Relaxed structures: R-3m B13C2(0001) on Pm-3m LaCd(110)

4 cells of B13C2(0001) on 5 of LaCd(110), with [11-20] along [1-10]; the film is strained by −0.1% and −2.1% in the plane and +0.6% along its normal. The learned potential PET-MAD placed the film on the substrate, for up to three pairs of terminations. DFT then relaxed up to 6 Å on each side of the interface, with the rest of the substrate held and the rest of the film rigid, and the same atoms of each slab alone.

The interface (156 B, 24 C, 25 Cd and 25 La atoms), relaxed in r2SCAN+rVV10:
230
Lattice="0 5.5229 0 -19.5263 0 0 0 0 38.4" pbc="T T F"
La -15.623 5.519 7.291
La -11.717 5.519 7.291
La -7.812 5.519 7.291
La -3.907 5.519 7.291
La -0.002 5.519 7.291
Cd -17.571 2.761 7.458
Cd -13.666 2.761 7.458
Cd -9.76 2.761 7.458
Cd -5.855 2.761 7.458
Cd -1.95 2.761 7.458
Cd -17.571 0.003 9.941
Cd -13.665 0.003 9.941
Cd -9.76 0.003 9.941
Cd -5.855 0.003 9.941
Cd -1.95 0.003 9.941
La -15.624 2.76 10.133
La -11.718 2.76 10.133
La -7.813 2.76 10.133
La -3.908 2.76 10.133
La -0.003 2.76 10.133
La -15.621 0 12.812
La -11.716 0 12.812
La -7.811 0 12.812
La -3.905 0 12.812
La 0 0 12.812
Cd -17.574 2.761 12.812
Cd -13.668 2.761 12.812
Cd -9.763 2.761 12.812
Cd -5.858 2.761 12.812
Cd -1.953 2.761 12.812
Cd -1.65 5.297 15.426
La -11.726 3.161 15.46
La -7.786 3.271 15.51
Cd -9.693 0.47 15.621
Cd -6.351 0.578 15.565
La -3.522 2.594 15.578
La -15.45 3.307 15.556
Cd -18.052 5.188 15.673
Cd -13.544 0.487 15.857
La -0.077 2.495 16.577
La -4.151 5.129 17.454
Cd -16.689 1.287 17.565
Cd -9.646 2.259 17.875
Cd -5.819 2.473 18.136
Cd -13.966 2.274 18.35
La -11.53 5.018 18.676
La -0.883 5.217 18.731
Cd -2.783 2.497 18.947
La -17.004 4.128 19.255
La -7.414 5.29 19.314
B -0.116 2.734 19.822
B -18.139 1.755 19.924
B -9.845 1.211 20.008
B -4.956 3.909 19.968
B -14.589 3.996 20.026
B -3.406 4.769 20.04
B -14.658 0.189 20.073
B -9.866 2.946 20.099
B -4.858 0.034 20.222
B -8.483 2.101 20.329
B -0.071 1.292 20.598
B -13.353 4.862 20.552
B -3.324 0.789 20.734
B -13.466 1.161 20.745
B -18.026 0.471 20.955
B -8.702 3.718 21.046
B -16.916 2.014 21.226
B -0.711 3.759 21.249
B -10.514 0.189 21.323
B -5.647 1.07 21.288
B -15.364 1.174 21.304
B -7.148 1.958 21.293
B -5.615 2.886 21.262
B -15.373 2.961 21.253
B -10.528 3.885 21.332
B -2.278 4.695 21.315
B -0.757 0.03 21.417
B -11.972 4.785 21.367
C -2.966 1.84 21.85
C -12.723 1.923 21.884
C -7.853 4.643 21.916
C -17.621 4.837 21.882
B -2.139 3.188 22.242
B -7.033 0.473 22.292
B -4.511 1.956 22.329
B -11.897 3.244 22.293
B -16.794 3.493 22.252
B -16.738 0.598 22.36
B -2.133 0.573 22.404
B -11.854 0.68 22.403
B -14.257 2.027 22.376
B -6.958 3.372 22.356
B -19.151 4.662 22.395
B -9.404 4.746 22.416
B -15.121 3.463 22.943
B -5.352 0.51 22.964
B -15.098 0.599 22.994
B -0.458 0.571 23.041
B -10.21 0.657 23.005
B -7.811 1.932 22.973
B -17.585 2.037 22.963
B -0.47 3.231 22.956
B -10.253 3.284 23.028
B -5.318 3.374 22.973
B -2.946 4.643 22.986
B -12.705 4.73 22.975
C -19.155 1.922 23.259
C -9.382 1.977 23.268
C -4.514 4.708 23.258
C -14.286 4.78 23.256
B -6.703 1.018 24.023
B -16.476 1.113 24.039
B -5.117 1.944 24.028
B -14.901 2.013 24.048
B -6.686 2.845 24.036
B -16.467 2.929 24.011
B -1.827 3.743 24.009
B -11.612 3.797 24.033
B -1.836 0.042 24.065
B -11.569 0.105 24.054
B -10.023 4.711 24.07
B -0.249 4.658 24.064
B -19.201 1.951 24.706
B -9.438 1.951 24.706
B -14.32 4.712 24.706
B -4.556 4.712 24.706
B -17.068 0.082 25.356
B -7.305 0.082 25.356
B -12.168 1.054 25.356
B -2.405 1.054 25.356
B -13.736 1.966 25.354
B -3.973 1.966 25.354
B -12.187 2.844 25.356
B -2.424 2.844 25.356
B -17.049 3.816 25.356
B -7.286 3.816 25.356
B -18.617 4.728 25.354
B -8.854 4.728 25.354
C -19.224 1.955 26.144
C -9.46 1.955 26.144
C -14.342 4.716 26.144
C -4.579 4.716 26.144
B -13.531 0.528 26.427
B -3.768 0.528 26.427
B -18.405 0.62 26.43
B -8.642 0.62 26.43
B -11.028 1.96 26.427
B -1.265 1.96 26.427
B -18.413 3.29 26.427
B -8.65 3.29 26.427
B -13.524 3.381 26.43
B -3.761 3.381 26.43
B -15.91 4.722 26.427
B -6.146 4.722 26.427
B -11.863 0.529 27.032
B -2.1 0.529 27.032
B -16.737 0.621 27.031
B -6.974 0.621 27.031
B -14.359 1.952 27.033
B -4.596 1.952 27.033
B -16.745 3.291 27.032
B -6.982 3.291 27.032
B -11.856 3.382 27.031
B -2.093 3.382 27.031
B -19.24 4.713 27.033
B -9.477 4.713 27.033
C -15.928 1.956 27.425
C -6.164 1.956 27.425
C -11.046 4.718 27.425
C -1.283 4.718 27.425
B -18.081 0.072 28.075
B -8.318 0.072 28.075
B -13.204 1.075 28.075
B -3.441 1.075 28.075
B -11.675 1.958 28.083
B -1.912 1.958 28.083
B -13.199 2.834 28.075
B -3.436 2.834 28.075
B -18.086 3.836 28.075
B -8.322 3.836 28.075
B -16.557 4.719 28.083
B -6.793 4.719 28.083
B -15.919 1.97 28.892
B -6.156 1.97 28.892
B -11.037 4.731 28.892
B -1.274 4.731 28.892
B -13.825 0.063 29.323
B -4.062 0.063 29.323
B -18.708 1.07 29.323
B -8.945 1.07 29.323
B -10.47 1.948 29.32
B -0.707 1.948 29.32
B -18.706 2.825 29.323
B -8.943 2.825 29.323
B -13.827 3.832 29.323
B -4.064 3.832 29.323
B -15.352 4.71 29.32
B -5.589 4.71 29.32
B -10.278 0.533 30.374
B -0.515 0.533 30.374
B -15.158 0.593 30.384
B -5.395 0.593 30.384
B -17.563 1.944 30.375
C -15.98 1.942 30.369
B -7.8 1.944 30.375
C -6.217 1.942 30.369
B -15.16 3.295 30.374
B -5.397 3.295 30.374
B -10.276 3.354 30.384
B -0.513 3.354 30.384
B -12.681 4.705 30.375
C -11.099 4.703 30.369
B -2.918 4.705 30.375
C -1.335 4.703 30.369
B -18.341 0.445 30.863
B -8.578 0.445 30.863
B -13.457 0.676 30.875
B -3.694 0.676 30.875
B -11.217 1.945 30.857
B -1.454 1.945 30.857
B -13.46 3.206 30.863
B -3.696 3.206 30.863
B -18.338 3.437 30.875
B -8.575 3.437 30.875
B -16.099 4.706 30.857
B -6.336 4.706 30.857
C -12.696 1.943 31.196
C -2.933 1.943 31.196
C -17.577 4.704 31.196
C -7.814 4.704 31.196

The strained slab of R-3m B13C2(0001) alone (156 B and 24 C atoms), relaxed in r2SCAN+rVV10:
180
Lattice="0 5.5229 0 -19.5263 0 0 0 0 25.6" pbc="T T F"
B -4.844 0.192 7.229
B -19.489 0.866 7.224
B -8.349 2.198 7.221
B -13.254 5.012 7.225
B -14.531 0.324 7.401
B -18.142 1.592 7.408
B -9.626 3.038 7.385
B -3.494 4.963 7.389
B -4.957 4.134 7.537
B -9.674 1.327 7.565
B -0.1 2.436 7.557
B -14.584 4.133 7.559
B -3.673 1.109 7.928
B -12.971 0.932 7.978
B -8.057 3.646 7.956
B -18.391 5.444 7.976
B -10.475 0.158 8.42
B -5.641 1.109 8.392
B -15.472 1.186 8.392
B -7.151 1.969 8.39
B -16.939 2.088 8.384
B -5.599 2.901 8.433
B -15.412 2.98 8.394
B -0.765 3.664 8.414
B -10.573 3.902 8.379
B -2.256 4.567 8.371
B -12.056 4.772 8.389
B -0.763 5.471 8.401
C -2.953 1.835 9.025
C -12.721 1.953 9.039
C -7.832 4.667 9.032
C -17.606 4.79 9.057
B -7.025 0.47 9.396
B -2.166 3.162 9.421
B -11.914 3.278 9.388
B -16.804 3.481 9.425
B -2.116 0.542 9.468
B -16.775 0.586 9.467
B -11.886 0.653 9.526
B -4.493 1.918 9.528
B -14.274 2.024 9.484
B -7.006 3.374 9.534
B -19.146 4.657 9.534
B -9.379 4.723 9.493
B -5.372 0.507 10.096
B -15.118 0.589 10.094
B -10.213 0.635 10.116
B -0.478 0.558 10.122
B -7.821 1.91 10.099
B -17.596 2.002 10.077
B -0.482 3.209 10.102
B -10.248 3.307 10.071
B -15.126 3.449 10.097
B -5.327 3.367 10.111
B -2.942 4.637 10.066
B -12.71 4.712 10.098
C -19.169 1.891 10.372
C -9.403 1.979 10.364
C -4.518 4.704 10.367
C -14.29 4.78 10.367
B -6.718 1.005 11.139
B -16.485 2.891 11.14
B -11.597 3.791 11.135
B -1.838 3.752 11.14
B -1.832 0.038 11.158
B -11.59 0.065 11.18
B -16.47 1.091 11.157
B -5.149 1.918 11.183
B -14.911 2.006 11.165
B -6.701 2.807 11.185
B -10.023 4.713 11.168
B -0.279 4.665 11.186
B -19.206 1.943 11.814
B -9.443 1.943 11.814
B -14.324 4.704 11.814
B -4.561 4.704 11.814
B -17.073 0.074 12.465
B -7.31 0.074 12.465
B -12.172 1.046 12.465
B -2.409 1.046 12.465
B -13.741 1.959 12.463
B -3.977 1.959 12.463
B -12.191 2.836 12.465
B -2.428 2.836 12.465
B -17.054 3.808 12.465
B -7.291 3.808 12.465
B -18.622 4.72 12.463
B -8.859 4.72 12.463
C -19.228 1.947 13.253
C -9.465 1.947 13.253
C -14.347 4.708 13.253
C -4.583 4.708 13.253
B -13.536 0.521 13.536
B -3.773 0.521 13.536
B -18.41 0.612 13.538
B -8.647 0.612 13.538
B -11.033 1.952 13.536
B -1.27 1.952 13.536
B -18.418 3.282 13.536
B -8.655 3.282 13.536
B -13.529 3.373 13.538
B -3.765 3.373 13.538
B -15.914 4.714 13.536
B -6.151 4.714 13.536
B -11.868 0.521 14.141
B -2.105 0.521 14.141
B -16.742 0.613 14.14
B -6.979 0.613 14.14
B -14.363 1.944 14.142
B -4.6 1.944 14.142
B -16.749 3.283 14.141
B -6.986 3.283 14.141
B -11.86 3.375 14.14
B -2.097 3.375 14.14
B -19.245 4.705 14.142
B -9.482 4.705 14.142
C -15.932 1.948 14.534
C -6.169 1.948 14.534
C -11.051 4.71 14.534
C -1.287 4.71 14.534
B -18.086 0.064 15.183
B -8.322 0.064 15.183
B -13.209 1.067 15.184
B -3.445 1.067 15.184
B -11.68 1.95 15.191
B -1.917 1.95 15.191
B -13.204 2.826 15.183
B -3.441 2.826 15.183
B -18.09 3.828 15.184
B -8.327 3.828 15.184
B -16.561 4.711 15.191
B -6.798 4.711 15.191
B -15.924 1.962 16.001
B -6.16 1.962 16.001
B -11.042 4.724 16.001
B -1.279 4.724 16.001
B -13.829 0.055 16.431
B -4.066 0.055 16.431
B -18.713 1.062 16.431
B -8.95 1.062 16.431
B -10.475 1.94 16.428
B -0.712 1.94 16.428
B -18.711 2.817 16.431
B -8.948 2.817 16.431
B -13.831 3.824 16.431
B -4.068 3.824 16.431
B -15.357 4.702 16.428
B -5.594 4.702 16.428
B -10.283 0.526 17.483
B -0.52 0.526 17.483
B -15.162 0.585 17.492
B -5.399 0.585 17.492
B -17.568 1.936 17.483
C -15.985 1.934 17.477
B -7.804 1.936 17.483
C -6.222 1.934 17.477
B -15.165 3.287 17.483
B -10.281 3.346 17.492
B -5.402 3.287 17.483
B -0.518 3.346 17.492
B -12.686 4.697 17.483
C -11.103 4.695 17.477
B -2.923 4.697 17.483
C -1.34 4.695 17.477
B -18.346 0.437 17.971
B -8.582 0.437 17.971
B -13.461 0.668 17.983
B -3.698 0.668 17.983
B -11.222 1.937 17.965
B -1.459 1.937 17.965
B -13.464 3.198 17.971
B -3.701 3.198 17.971
B -18.343 3.429 17.983
B -8.58 3.429 17.983
B -16.103 4.698 17.965
B -6.34 4.698 17.965
C -12.7 1.935 18.305
C -2.937 1.935 18.305
C -17.582 4.696 18.305
C -7.819 4.696 18.305
